Relaxed point defects in W2S13Bi3Al3 (P312)

Each is one defect in a periodic cell, named by the atoms that it adds and removes. Nearby atoms may have rearranged, and its site needn't be the most stable one. Unless it was free, the lattice is the bulk crystal's, which may come from another functional.

One S vacancy (Al18Bi18S77W12, charge -2), loosely relaxed in r2SCAN+rVV10:
125
Lattice="9.7643 5.6374 0 0 11.2748 0 0 0 25.9875" pbc="T T T"
W 1.633 2.809 0.022
W 0.005 5.628 0.01
W 3.256 5.626 0.014
W 6.514 5.627 0.014
W 1.632 8.441 0.009
W 4.886 8.448 0.012
W 8.142 8.445 0.015
W 0.002 11.265 0.016
W 3.263 11.266 0.01
W 6.512 11.266 0.01
W 4.887 14.084 0.011
W 8.139 14.086 0.011
S 3.267 3.749 1.549
S 1.626 6.562 1.544
S 4.883 6.573 1.546
S 8.137 6.563 1.549
S 0.011 9.383 1.54
S 3.257 9.386 1.549
S 6.518 9.387 1.544
S 4.885 12.201 1.542
S 8.137 12.212 1.544
S 0.003 3.751 1.553
S 1.634 12.2 1.558
S 6.513 15.022 1.552
S 8.658 14.984 4.718
S 2.154 3.654 4.841
S 2.149 7.452 4.772
S 5.348 13.106 4.778
S 5.409 5.576 4.875
S 8.632 7.522 4.895
S 5.501 9.343 4.897
S 8.659 11.175 4.867
Bi 7.645 5.535 6.348
Bi 1.283 9.667 6.319
Bi 7.577 13.119 6.315
Bi 1.056 1.685 6.428
Bi 4.304 3.65 6.406
Bi 1.08 5.598 6.397
Bi 4.273 7.503 6.358
Bi 4.149 11.125 6.355
Bi 7.597 9.354 6.605
S 0.018 7.578 8.231
S 3.26 5.601 8.311
S 6.479 7.428 8.331
S 6.468 11.302 8.332
S 6.501 14.988 8.3
S 0.044 3.751 8.404
S 3.259 9.387 8.384
S 3.223 13.079 8.356
S 9.751 16.902 8.404
Al 6.517 3.8 10.443
Al 9.759 13.197 10.386
Al 0.007 0.079 10.546
Al 3.248 1.926 10.493
Al 3.256 5.681 10.456
Al 6.52 7.568 10.475
Al 3.272 9.465 10.537
Al 9.756 9.471 10.54
Al 6.535 11.324 10.474
S 2.185 3.816 11.435
S 5.429 5.677 11.381
S 2.158 7.555 11.372
S 5.453 9.44 11.426
S 8.69 11.368 11.438
S 5.434 13.206 11.399
S 8.681 15.063 11.38
S 8.661 7.585 11.463
S 2.179 11.329 11.477
S 1.075 1.887 14.6
S 4.335 3.756 14.591
S 1.076 5.631 14.589
S 7.585 5.636 14.578
S 4.331 7.518 14.572
S 1.078 9.394 14.576
S 7.591 9.406 14.6
S 4.335 11.277 14.596
S 7.582 13.155 14.595
Al 3.249 1.885 15.492
Al 6.501 3.763 15.493
Al 3.248 5.64 15.478
Al 9.752 5.634 15.47
Al 6.497 7.517 15.471
Al 3.243 9.392 15.474
Al 9.758 9.405 15.507
Al 6.501 11.285 15.502
Al 9.756 13.156 15.476
S 0.005 0.004 17.632
S 3.262 5.647 17.639
S 0.008 7.522 17.638
S 6.515 7.522 17.633
S 3.261 9.402 17.639
S 3.264 1.893 17.653
S 0.005 3.773 17.671
S 6.518 3.771 17.657
S 6.517 11.288 17.663
Bi 5.427 5.661 19.544
Bi 2.175 7.537 19.538
Bi 8.684 7.527 19.545
Bi 5.43 9.409 19.544
Bi 2.172 11.29 19.544
Bi 8.691 15.05 19.543
Bi 2.179 3.782 19.553
Bi 8.685 11.303 19.56
Bi 5.432 13.178 19.557
S 1.09 1.918 21.134
S 4.352 3.789 21.134
S 7.589 5.647 21.124
S 1.086 5.656 21.132
S 4.336 7.547 21.128
S 1.099 9.418 21.131
S 7.611 9.425 21.132
S 4.343 11.298 21.13
S 7.592 13.192 21.14
S 0.006 3.746 24.466
S 3.25 3.747 24.47
S 1.634 6.568 24.464
S 4.888 6.562 24.469
S 8.142 6.572 24.47
S -0.001 9.388 24.467
S 3.259 9.386 24.461
S 6.511 9.385 24.468
S 1.634 12.203 24.474
S 4.889 12.211 24.463
S 8.143 12.202 24.466
S 6.513 15.025 24.461

One S vacancy (Al18Bi18S77W12, charge -1, atomic moments summing to 0.6 μB), loosely relaxed in r2SCAN+rVV10:
125
Lattice="9.7643 5.6374 0 0 11.2748 0 0 0 25.9875" pbc="T T T"
W 1.632 2.806 0.022
W 0.005 5.624 0.013
W 3.258 5.626 0.015
W 6.514 5.625 0.014
W 1.634 8.444 0.011
W 4.885 8.446 0.013
W 8.143 8.445 0.016
W 0.005 11.264 0.017
W 3.26 11.261 0.011
W 6.514 11.264 0.01
W 4.889 14.084 0.012
W 8.139 14.084 0.012
S 3.267 3.747 1.548
S 1.628 6.561 1.545
S 4.884 6.572 1.546
S 8.138 6.561 1.548
S 0.011 9.382 1.543
S 6.518 9.385 1.545
S 4.885 12.198 1.54
S 8.138 12.209 1.545
S 0.004 3.748 1.556
S 3.259 9.385 1.551
S 1.635 12.199 1.56
S 6.514 15.021 1.552
S 2.154 3.667 4.839
S 2.161 7.5 4.814
S 5.346 13.106 4.799
S 8.688 15.017 4.779
S 5.408 5.566 4.853
S 8.639 7.524 4.893
S 5.47 9.351 4.893
S 8.663 11.191 4.859
Bi 7.573 13.116 6.337
Bi 1.071 1.697 6.404
Bi 4.302 3.664 6.415
Bi 1.077 5.595 6.399
Bi 7.614 5.571 6.366
Bi 4.308 7.482 6.368
Bi 1.237 9.6 6.367
Bi 4.155 11.148 6.365
Bi 7.595 9.367 6.574
S 0.005 7.554 8.246
S 3.253 5.604 8.314
S 6.49 7.452 8.335
S 6.464 11.305 8.326
S 3.22 13.084 8.342
S 6.502 14.996 8.303
S 0.042 3.742 8.371
S 3.269 9.356 8.358
S 9.742 16.898 8.368
Al 6.515 3.799 10.448
Al 9.759 13.19 10.402
Al 0.005 0.058 10.515
Al 3.258 1.928 10.483
Al 3.258 5.681 10.458
Al 6.515 7.562 10.48
Al 3.267 9.446 10.511
Al 9.761 9.464 10.513
Al 6.533 11.326 10.471
S 2.184 3.81 11.418
S 5.428 5.674 11.385
S 2.158 7.554 11.373
S 8.673 7.572 11.427
S 5.443 9.442 11.408
S 2.178 11.32 11.432
S 8.689 11.349 11.426
S 5.433 13.205 11.4
S 8.682 15.062 11.377
S 1.077 1.888 14.596
S 4.334 3.762 14.594
S 1.075 5.638 14.592
S 7.586 5.641 14.592
S 4.331 7.523 14.588
S 1.08 9.399 14.592
S 7.59 9.404 14.594
S 4.334 11.28 14.594
S 7.583 13.159 14.595
Al 3.248 1.885 15.493
Al 6.501 3.764 15.498
Al 3.245 5.643 15.488
Al 9.756 5.643 15.488
Al 6.501 7.525 15.487
Al 3.247 9.402 15.493
Al 9.757 9.403 15.502
Al 6.502 11.282 15.498
Al 9.755 13.158 15.488
S 0.004 0.015 17.647
S 3.259 5.652 17.647
S 0.004 7.531 17.647
S 6.513 7.531 17.647
S 3.261 1.897 17.652
S 0.004 3.776 17.664
S 6.514 3.775 17.659
S 3.26 9.41 17.656
S 6.514 11.293 17.657
Bi 5.428 5.659 19.547
Bi 2.175 7.534 19.544
Bi 8.685 7.533 19.545
Bi 5.432 9.413 19.545
Bi 2.174 11.294 19.544
Bi 8.688 15.052 19.544
Bi 2.177 3.78 19.551
Bi 8.685 11.298 19.555
Bi 5.432 13.175 19.555
S 1.088 1.906 21.121
S 4.354 3.784 21.129
S 7.596 5.649 21.12
S 1.088 5.653 21.126
S 4.34 7.546 21.123
S 1.101 9.417 21.12
S 7.609 9.417 21.121
S 4.341 11.287 21.12
S 7.598 13.188 21.129
S 0.007 3.745 24.468
S 3.251 3.746 24.472
S 1.634 6.568 24.468
S 4.889 6.561 24.47
S 8.144 6.57 24.472
S 0 9.386 24.468
S 3.26 9.384 24.462
S 6.511 9.383 24.468
S 1.634 12.202 24.474
S 4.889 12.208 24.466
S 8.145 12.2 24.468
S 6.514 15.024 24.462

One Al vacancy (Al17Bi18S78W12, charge -3), loosely relaxed in r2SCAN+rVV10:
125
Lattice="9.7643 5.6374 0 0 11.2748 0 0 0 25.9875" pbc="T T T"
W 0.002 0.006 0.059
W 1.628 2.826 0.056
W 4.885 2.824 0.062
W 0 5.642 0.056
W 3.256 5.643 0.059
W 6.511 5.643 0.062
W 1.632 8.461 0.058
W 4.883 8.464 0.057
W 8.141 8.461 0.056
W 3.254 11.278 0.057
W 6.511 11.28 0.058
W 8.139 14.1 0.062
S 1.627 0.951 1.591
S 0.002 3.764 1.599
S 3.26 3.763 1.597
S 6.511 3.764 1.602
S 1.625 6.577 1.591
S 4.88 6.59 1.595
S 8.137 6.581 1.598
S 0.01 9.401 1.595
S 3.257 9.402 1.599
S 6.518 9.401 1.591
S 4.879 12.213 1.594
S 8.137 12.222 1.597
S 2.172 7.504 4.839
S 5.426 9.375 4.832
S 2.164 11.259 4.831
S 5.451 5.577 4.897
S 5.45 13.186 4.886
S 8.624 15.021 4.898
S 2.152 3.74 5.038
S 8.691 7.523 5.045
S 8.682 11.243 5.037
Bi 1.102 9.384 6.349
Bi 4.331 11.244 6.33
Bi 4.333 7.519 6.354
Bi 4.338 3.746 6.559
Bi 7.6 5.638 6.565
Bi 7.594 13.14 6.56
Bi 1.065 1.909 6.717
Bi 1.061 5.585 6.7
Bi 7.64 9.388 6.715
S 0.002 3.75 8.338
S 3.257 9.39 8.275
S 3.309 5.659 8.392
S 6.453 7.477 8.401
S 0.002 7.568 8.393
S 0.002 11.198 8.402
S 6.449 11.302 8.401
S 3.319 13.109 8.403
S 6.513 15.028 8.445
Al 3.257 9.399 10.442
Al 3.236 1.986 10.575
Al 3.236 5.53 10.569
Al 9.684 5.705 10.575
Al 6.613 7.479 10.576
Al 6.615 11.309 10.575
Al 9.688 13.082 10.571
Al 6.51 15.029 10.606
S 5.419 5.646 11.442
S 2.178 7.521 11.37
S 5.422 9.393 11.375
S 2.172 11.272 11.377
S 5.422 13.143 11.447
S 8.693 15.028 11.443
S 2.3 3.761 11.535
S 8.615 7.4 11.542
S 8.62 11.388 11.534
S 1.088 1.857 14.48
S 4.359 3.744 14.532
S 1.088 5.635 14.481
S 7.582 5.607 14.53
S 4.334 7.507 14.498
S 1.089 9.383 14.499
S 7.582 9.383 14.481
S 4.335 11.259 14.5
S 7.582 13.159 14.533
Al 9.763 9.384 15.318
Al 3.251 5.622 15.364
Al 6.51 7.504 15.363
Al 3.253 9.382 15.38
Al 6.51 11.261 15.366
Al 3.25 13.143 15.365
Al 9.762 13.139 15.365
Al 6.508 15.021 15.433
Al 9.762 16.902 15.363
S 0.003 3.766 17.504
S 3.261 5.658 17.541
S 0.012 7.533 17.542
S 6.499 7.527 17.541
S 0.011 11.272 17.541
S 6.501 11.282 17.543
S 3.264 13.152 17.543
S 6.512 3.767 17.61
S 3.257 9.402 17.554
Bi 2.172 3.772 19.386
Bi 5.422 5.655 19.437
Bi 2.176 7.532 19.438
Bi 8.684 7.529 19.384
Bi 5.424 9.407 19.435
Bi 2.177 11.281 19.433
Bi 8.686 11.282 19.388
Bi 5.427 13.159 19.445
Bi 8.691 15.042 19.437
S 1.085 1.904 20.985
S 4.334 3.773 21.003
S 1.084 5.638 20.99
S 7.604 5.658 20.997
S 4.339 7.542 21.028
S 1.103 9.41 21.028
S 7.613 9.408 20.988
S 4.337 11.275 21.029
S 7.607 13.158 21.004
S 1.63 0.943 24.509
S 0.002 3.764 24.506
S 3.257 3.764 24.512
S 6.511 3.764 24.512
S 1.631 6.584 24.509
S 4.886 6.58 24.513
S 8.139 6.583 24.512
S -0.001 9.4 24.513
S 3.257 9.401 24.506
S 6.51 9.402 24.509
S 4.885 12.223 24.512
S 8.139 12.22 24.512

One Bi vacancy (Al18Bi17S78W12, charge -3), relaxed in r2SCAN+rVV10:
125
Lattice="9.7643 5.6374 0 0 11.2748 0 0 0 25.9875" pbc="T T T"
W 0.003 0.004 0.065
W 1.629 2.821 0.064
W 0 5.639 0.063
W 3.257 5.641 0.062
W 6.51 5.637 0.062
W 1.633 8.459 0.063
W 4.884 8.462 0.063
W 8.139 8.459 0.066
W 3.255 11.277 0.065
W 6.51 11.277 0.065
W 4.888 14.095 0.064
W 8.138 14.1 0.065
S 1.627 0.948 1.603
S 0.002 3.761 1.606
S 3.265 3.76 1.598
S 6.511 3.761 1.608
S 1.627 6.574 1.597
S 4.881 6.587 1.596
S 8.133 6.572 1.598
S 0.011 9.398 1.598
S 3.257 9.399 1.609
S 6.516 9.397 1.603
S 4.881 12.213 1.601
S 8.135 12.224 1.6
S 5.39 5.62 4.824
S 8.703 7.553 4.826
S 5.417 13.117 4.804
S 8.689 14.997 4.825
S 2.139 3.766 4.867
S 2.148 7.469 4.894
S 5.351 9.45 4.904
S 2.252 11.233 4.891
S 8.712 11.244 4.87
Bi 7.594 5.635 6.258
Bi 1.199 1.766 6.381
Bi 4.363 3.598 6.351
Bi 4.351 7.632 6.408
Bi 7.445 9.436 6.389
Bi 1.188 9.459 6.405
Bi 7.462 13.09 6.355
Bi 1.076 5.607 6.57
S 6.305 11.276 8.242
S 3.363 12.964 8.24
S 6.534 3.789 8.294
S 9.718 5.627 8.318
S 6.526 7.472 8.321
S 3.332 9.524 8.266
S 3.299 5.595 8.356
S 9.731 9.327 8.359
S 9.724 13.166 8.358
Al 3.252 1.91 10.342
Al 6.535 11.289 10.347
Al 6.508 7.544 10.448
Al 3.25 9.385 10.376
Al 0.024 11.286 10.445
Al 6.512 15.033 10.423
Al 0.01 3.777 10.477
Al 3.255 5.645 10.475
Al 0.009 7.517 10.477
S 2.184 3.753 11.411
S 5.438 5.646 11.404
S 2.181 7.53 11.417
S 8.683 7.523 11.412
S 5.43 9.415 11.371
S 2.181 11.288 11.368
S 8.67 11.284 11.411
S 5.433 13.167 11.356
S 8.682 15.046 11.404
S 1.082 1.869 14.572
S 4.34 3.747 14.571
S 1.082 5.626 14.573
S 7.592 5.626 14.574
S 4.338 7.508 14.571
S 1.086 9.385 14.572
S 7.594 9.385 14.571
S 4.338 11.263 14.566
S 7.592 13.144 14.571
Al 3.255 5.627 15.454
Al 6.508 7.507 15.454
Al 3.255 9.388 15.457
Al 9.762 9.385 15.459
Al 6.506 11.265 15.453
Al 3.254 13.143 15.452
Al 9.761 13.146 15.455
Al 6.508 15.023 15.458
Al 9.762 16.902 15.455
S 0.002 0.011 17.624
S 3.257 1.889 17.622
S 0.002 3.769 17.63
S 6.512 3.769 17.629
S 3.256 5.648 17.622
S 0.002 7.527 17.624
S 6.511 7.527 17.623
S 3.258 9.406 17.628
S 6.512 11.285 17.622
Bi 2.174 3.773 19.517
Bi 5.426 5.652 19.516
Bi 2.173 7.53 19.518
Bi 8.682 7.53 19.519
Bi 5.428 9.409 19.519
Bi 2.174 11.287 19.517
Bi 8.682 11.289 19.521
Bi 5.429 13.169 19.519
Bi 8.683 15.047 19.519
S 1.087 1.901 21.098
S 4.349 3.776 21.099
S 1.086 5.648 21.099
S 7.593 5.648 21.098
S 4.34 7.539 21.1
S 1.095 9.412 21.099
S 7.603 9.413 21.101
S 4.341 11.286 21.098
S 7.595 13.177 21.101
S 0.001 3.76 24.515
S 3.255 3.759 24.519
S 6.512 3.76 24.513
S 1.63 6.582 24.517
S 4.886 6.578 24.516
S 8.141 6.583 24.518
S -0.001 9.399 24.518
S 3.257 9.4 24.514
S 6.51 9.398 24.518
S 1.631 12.215 24.518
S 4.885 12.219 24.519
S 8.139 12.215 24.519

One Bi vacancy (Al18Bi17S78W12, charge -1), loosely relaxed in r2SCAN+rVV10:
125
Lattice="9.7643 5.6374 0 0 11.2748 0 0 0 25.9875" pbc="T T T"
W 0.004 0.004 0.089
W 1.63 2.821 0.089
W 0.002 5.638 0.088
W 3.258 5.64 0.086
W 6.512 5.638 0.086
W 1.633 8.458 0.086
W 4.885 8.462 0.088
W 8.141 8.459 0.091
W 3.256 11.275 0.087
W 6.512 11.276 0.088
W 4.889 14.095 0.085
W 8.138 14.099 0.086
S 1.63 0.946 1.624
S 0.003 3.76 1.626
S 3.266 3.761 1.616
S 6.511 3.761 1.622
S 1.627 6.575 1.617
S 4.882 6.585 1.612
S 8.136 6.575 1.62
S 0.008 9.397 1.613
S 3.257 9.398 1.626
S 6.515 9.399 1.625
S 4.88 12.212 1.614
S 8.137 12.223 1.617
S 5.454 13.185 4.669
S 2.132 3.741 4.826
S 5.417 5.685 4.794
S 8.695 11.231 4.83
S 8.724 15.049 4.797
S 2.154 7.484 4.896
S 8.722 7.586 4.851
S 5.241 9.609 4.992
S 2.439 11.225 4.977
Bi 4.39 3.636 6.238
Bi 7.474 13.134 6.248
Bi 7.609 5.662 6.274
Bi 1.252 1.767 6.382
Bi 4.342 7.645 6.434
Bi 1.199 9.467 6.428
Bi 7.419 9.488 6.383
Bi 1.075 5.605 6.534
S 6.237 11.302 8.141
S 3.424 12.919 8.136
S 6.524 3.775 8.205
S 3.294 5.562 8.265
S 9.737 5.647 8.266
S 6.535 7.499 8.268
S 9.717 9.307 8.26
S 3.315 9.497 8.254
S 9.698 13.148 8.266
Al 3.246 1.875 10.271
Al 6.517 11.262 10.278
Al 3.243 5.62 10.402
Al 6.502 7.519 10.414
Al 3.234 9.352 10.379
Al 9.76 9.377 10.4
Al 0.012 11.266 10.411
Al 9.761 13.13 10.404
Al 6.505 15.017 10.351
S 2.172 3.721 11.295
S 5.422 5.62 11.314
S 2.157 7.485 11.345
S 8.676 7.506 11.344
S 5.427 9.397 11.303
S 2.174 11.274 11.3
S 8.654 11.252 11.297
S 5.421 13.142 11.251
S 8.672 15.019 11.312
S 1.08 1.871 14.599
S 4.338 3.747 14.594
S 1.079 5.623 14.599
S 7.589 5.626 14.6
S 4.335 7.507 14.598
S 1.084 9.385 14.6
S 7.593 9.384 14.599
S 4.335 11.263 14.595
S 7.589 13.144 14.596
Al 3.252 5.626 15.493
Al 6.505 7.507 15.496
Al 3.253 9.387 15.5
Al 9.759 9.384 15.504
Al 6.504 11.264 15.493
Al 3.252 13.143 15.492
Al 9.759 13.144 15.494
Al 6.505 15.022 15.498
Al 9.761 16.904 15.494
S 0.001 0.013 17.656
S 3.258 1.892 17.654
S 0.002 3.771 17.667
S 6.512 3.771 17.662
S 3.257 5.65 17.655
S 0.004 7.529 17.656
S 6.512 7.528 17.657
S 3.257 9.407 17.664
S 6.512 11.287 17.656
Bi 2.172 11.29 19.549
Bi 8.683 15.05 19.549
Bi 2.176 3.777 19.551
Bi 5.427 5.654 19.551
Bi 2.175 7.533 19.553
Bi 8.683 7.531 19.554
Bi 5.428 9.411 19.551
Bi 8.683 11.294 19.553
Bi 5.429 13.172 19.552
S 1.089 1.903 21.13
S 4.352 3.777 21.132
S 7.594 5.648 21.13
S 1.087 5.65 21.131
S 4.342 7.54 21.132
S 1.095 9.414 21.13
S 7.605 9.415 21.131
S 4.341 11.288 21.128
S 7.596 13.18 21.132
S 0.002 3.759 24.539
S 3.254 3.759 24.541
S 6.512 3.761 24.534
S 1.63 6.582 24.54
S 4.888 6.578 24.539
S 8.142 6.584 24.542
S 0 9.4 24.541
S 3.258 9.398 24.536
S 6.51 9.398 24.543
S 1.632 12.215 24.542
S 4.886 12.218 24.539
S 8.141 12.214 24.541

One Bi vacancy (Al18Bi17S78W12, charge -2, atomic moments summing to 0.7 μB), relaxed in r2SCAN+rVV10:
125
Lattice="9.7643 5.6374 0 0 11.2748 0 0 0 25.9875" pbc="T T T"
W 0.004 0.004 0.08
W 1.63 2.821 0.08
W 0.001 5.639 0.079
W 3.258 5.64 0.076
W 6.511 5.638 0.077
W 1.633 8.458 0.077
W 4.885 8.462 0.078
W 8.141 8.458 0.081
W 3.255 11.275 0.078
W 6.511 11.276 0.079
W 4.89 14.095 0.078
W 8.138 14.099 0.078
S 1.629 0.947 1.617
S 0.003 3.761 1.62
S 3.267 3.76 1.61
S 6.512 3.762 1.619
S 1.627 6.574 1.611
S 4.882 6.587 1.608
S 8.135 6.573 1.614
S 0.011 9.397 1.609
S 3.258 9.398 1.62
S 6.516 9.397 1.617
S 4.88 12.211 1.61
S 8.136 12.224 1.612
S 5.447 13.173 4.712
S 2.136 3.752 4.838
S 5.418 5.668 4.815
S 8.702 11.238 4.84
S 8.713 15.042 4.817
S 2.155 7.48 4.891
S 8.722 7.582 4.866
S 2.366 11.23 4.947
S 5.287 9.548 4.957
Bi 4.387 3.631 6.271
Bi 7.609 5.658 6.29
Bi 7.473 13.127 6.279
Bi 1.245 1.773 6.388
Bi 4.346 7.641 6.424
Bi 1.196 9.461 6.421
Bi 7.429 9.479 6.389
Bi 1.077 5.61 6.53
S 6.529 3.782 8.244
S 6.256 11.302 8.185
S 3.414 12.937 8.181
S 3.295 5.577 8.3
S 9.74 5.643 8.295
S 6.531 7.497 8.297
S 9.723 9.317 8.297
S 3.327 9.516 8.262
S 9.708 13.153 8.303
Al 3.243 1.874 10.301
Al 6.518 11.258 10.306
Al 3.24 5.62 10.426
Al 6.497 7.516 10.432
Al 3.235 9.355 10.376
Al 9.759 9.378 10.426
Al 0.01 11.261 10.432
Al 9.762 13.129 10.429
Al 6.501 15.012 10.38
S 2.17 3.722 11.337
S 5.422 9.391 11.337
S 2.172 11.268 11.335
S 8.655 11.253 11.34
S 5.42 13.141 11.295
S 5.42 5.619 11.351
S 2.161 7.494 11.375
S 8.673 7.501 11.375
S 8.671 15.017 11.353
S 1.081 1.872 14.582
S 4.339 3.749 14.577
S 1.081 5.625 14.58
S 7.59 5.627 14.582
S 4.336 7.509 14.579
S 1.084 9.387 14.582
S 7.594 9.386 14.582
S 4.337 11.265 14.577
S 7.591 13.145 14.578
Al 3.254 5.628 15.472
Al 6.507 7.509 15.473
Al 3.254 9.389 15.476
Al 9.761 9.386 15.481
Al 6.506 11.266 15.472
Al 3.253 13.145 15.471
Al 9.761 13.145 15.473
Al 6.507 15.023 15.476
Al 9.762 16.904 15.473
S 0.001 0.014 17.639
S 3.257 1.893 17.637
S 0.001 3.773 17.648
S 6.511 3.772 17.644
S 3.256 5.651 17.636
S 0.002 7.53 17.638
S 6.511 7.53 17.639
S 3.256 9.409 17.644
S 6.512 11.289 17.638
Bi 2.174 3.778 19.54
Bi 5.426 5.656 19.539
Bi 2.174 7.535 19.54
Bi 8.683 7.533 19.542
Bi 5.427 9.413 19.538
Bi 2.172 11.292 19.538
Bi 8.683 11.294 19.542
Bi 5.43 13.173 19.54
Bi 8.682 15.052 19.539
S 1.088 1.904 21.122
S 4.351 3.778 21.123
S 1.086 5.652 21.123
S 7.593 5.65 21.122
S 4.341 7.542 21.123
S 1.095 9.415 21.122
S 7.604 9.416 21.122
S 4.341 11.289 21.12
S 7.596 13.181 21.124
S 0.002 3.76 24.531
S 3.255 3.759 24.534
S 6.513 3.761 24.527
S 1.631 6.581 24.533
S 4.888 6.578 24.532
S 8.142 6.583 24.535
S 0 9.399 24.533
S 3.258 9.399 24.528
S 6.511 9.398 24.534
S 1.632 12.215 24.534
S 4.887 12.218 24.533
S 8.141 12.215 24.534

One W vacancy (Al18Bi18S78W11, charge -2), loosely relaxed in r2SCAN+rVV10:
125
Lattice="9.7643 5.6374 0 0 11.2748 0 0 0 25.9875" pbc="T T T"
W 4.937 2.966 0.005
W 3.318 5.649 0.009
W 6.577 5.668 -0.001
W 1.635 8.382 0.001
W 4.889 8.458 -0.001
W 6.445 11.313 -0.001
W 9.682 11.253 0.003
W 8.141 14.084 0
S 6.586 3.808 1.548
S 1.626 6.498 1.52
S 4.943 6.605 1.532
S 8.203 6.608 1.51
S 0.016 9.338 1.528
S 3.249 9.309 1.547
S 6.469 9.445 1.534
S 9.688 9.437 1.518
S 1.639 12.084 1.516
S 8.068 12.234 1.54
S 4.768 12.273 1.485
S 3.405 3.83 1.552
S 2.156 11.253 4.732
S 2.169 3.748 4.778
S 5.423 5.614 4.808
S 2.173 7.506 4.8
S 8.66 7.517 4.802
S 5.407 9.373 4.799
S 8.675 11.245 4.794
S 5.43 13.144 4.792
S 8.663 15.014 4.802
Bi 1.085 1.862 6.319
Bi 1.089 9.393 6.347
Bi 4.314 11.262 6.337
Bi 4.332 3.735 6.362
Bi 1.078 5.612 6.354
Bi 7.594 5.623 6.378
Bi 4.334 7.501 6.378
Bi 7.584 9.389 6.378
Bi 7.589 13.128 6.371
S 3.249 5.62 8.29
S 0.006 7.51 8.283
S 6.509 7.506 8.297
S 3.253 9.386 8.283
S 9.763 9.375 8.27
S 0.007 11.273 8.29
S 6.484 11.27 8.29
S 3.242 13.142 8.287
S 6.506 15.02 8.29
Al 0.007 0.011 10.435
Al 3.259 1.893 10.432
Al 0.004 3.769 10.42
Al 6.514 3.77 10.439
Al 3.26 5.649 10.436
Al 0.005 7.532 10.429
Al 6.515 7.531 10.443
Al 3.259 9.408 10.431
Al 6.514 11.289 10.436
S 8.688 11.286 11.344
S 2.169 3.772 11.351
S 5.429 5.65 11.358
S 2.175 7.529 11.354
S 8.687 7.531 11.354
S 5.427 9.41 11.358
S 2.178 11.285 11.355
S 5.429 13.167 11.358
S 8.684 15.045 11.357
S 1.079 1.871 14.636
S 4.338 3.743 14.63
S 1.081 5.62 14.633
S 7.59 5.624 14.633
S 4.335 7.503 14.63
S 1.083 9.382 14.628
S 7.594 9.381 14.643
S 4.335 11.262 14.628
S 7.589 13.142 14.629
Al 3.252 9.383 15.548
Al 9.76 13.14 15.543
Al 9.762 16.899 15.548
Al 3.253 5.622 15.553
Al 6.503 7.502 15.557
Al 9.761 9.383 15.567
Al 6.504 11.261 15.552
Al 3.251 13.14 15.555
Al 6.505 15.02 15.553
S 0.008 0.016 17.695
S 3.256 1.898 17.701
S 0.014 3.772 17.717
S 6.514 3.768 17.701
S 3.256 5.636 17.698
S 0.006 7.526 17.69
S 6.514 7.516 17.704
S 3.261 9.407 17.697
S 6.498 11.3 17.698
Bi 5.423 5.639 19.637
Bi 2.178 7.528 19.608
Bi 8.69 7.536 19.632
Bi 5.435 9.411 19.617
Bi 2.18 11.293 19.624
Bi 8.678 11.293 19.613
Bi 5.422 13.188 19.65
Bi 8.685 15.05 19.608
Bi 2.181 3.774 19.669
S 1.089 1.889 21.207
S 7.597 5.642 21.186
S 1.073 5.659 21.187
S 4.342 7.541 21.186
S 1.099 9.41 21.178
S 7.612 9.417 21.193
S 4.346 11.279 21.193
S 7.602 13.185 21.19
S 4.348 3.785 21.254
S 6.581 3.805 24.441
S 3.249 9.304 24.436
S 6.457 9.446 24.447
S 1.643 12.049 24.436
S 3.371 3.815 24.473
S 1.634 6.504 24.478
S 4.94 6.592 24.459
S 8.204 6.616 24.466
S 0.005 9.33 24.456
S 9.688 9.439 24.468
S 8.075 12.224 24.451
S 4.775 12.286 24.501
W 8.115 8.537 25.983
W 0.022 11.215 25.979
W 3.155 11.152 25.981
